Crystal record: RaCaSe2 (R-3m)

RaCaSe2 was derived from RaSrSe2 (R-3m; itself a constructed crystal) by replacing Sr by Ca.

Our DFT code relaxed the cell in HSE06, with our DFT code's soft PAW datasets, plane waves to 540 eV, Gaussian smearing of 0.02 eV. A copy was also relaxed with r2SCAN (our DFT code), r2SCAN+SOC (our DFT code) and the machine-learned potential PET-MAD-S 1.6.

Computing times, on virtual CPUs of a shared AMD EPYC server
Method | k-points | One run
HSE06 (our DFT code) | 8×8×8 | 48 s on 8 CPUs
r2SCAN (our DFT code) | 8×8×8 | 49 s on 1 CPU
r2SCAN+SOC (our DFT code) | 8×8×8 | 54 s on 2 CPUs
DD-r2SCANH (VASP) | 4×4×4 | not given
PET-MAD-S 1.6 | n/a | under 1 s on 1 CPU
One run is the wall time to compute the 4-atom cell from scratch, at fixed geometry with those k-points, plus any analysis of its bands, orbitals and charges, which differs between methods. One run of DD-r2SCANH (VASP) leaves out the run for its permittivity.

data_RaCaSe2
_symmetry_space_group_name_H-M 'R-3m'
_symmetry_Int_Tables_number 166
_cell_length_a 4.502
_cell_length_b 4.502
_cell_length_c 22.274
_cell_angle_alpha 90
_cell_angle_beta 90
_cell_angle_gamma 120
loop_
_atom_site_label
_atom_site_fract_x
_atom_site_fract_y
_atom_site_fract_z
Se1 0 0 0.2392
Ca1 0 0 0.5
Ra1 0 0 0

Ra has 6 Se at 3.34 Å; Ca has 6 Se at 3.06 Å.

Band gap (eV): HSE06 gives 2.80, r2SCAN gives 2.36, r2SCAN+SOC gives 2.24
Formation energy (eV/atom): HSE06 gives −2.111, r2SCAN gives −2.221, r2SCAN+SOC gives −2.222, PET-MAD-S 1.6 gives −2.193
Volume per atom (Å³): HSE06 gives 32.58, r2SCAN gives 32.67, r2SCAN+SOC gives 32.61, PET-MAD-S 1.6 gives 32.83
Bulk modulus (GPa): PET-MAD-S 1.6 gives 41
Harmonic-mean electron mass (m_e): r2SCAN gives 0.421, r2SCAN+SOC gives 0.421
Harmonic-mean hole mass (m_e): r2SCAN gives 0.47, r2SCAN+SOC gives 0.44

In HSE06 the gap is indirect.

At 0 K, HSE06 finds no imaginary vibration at the zone centre.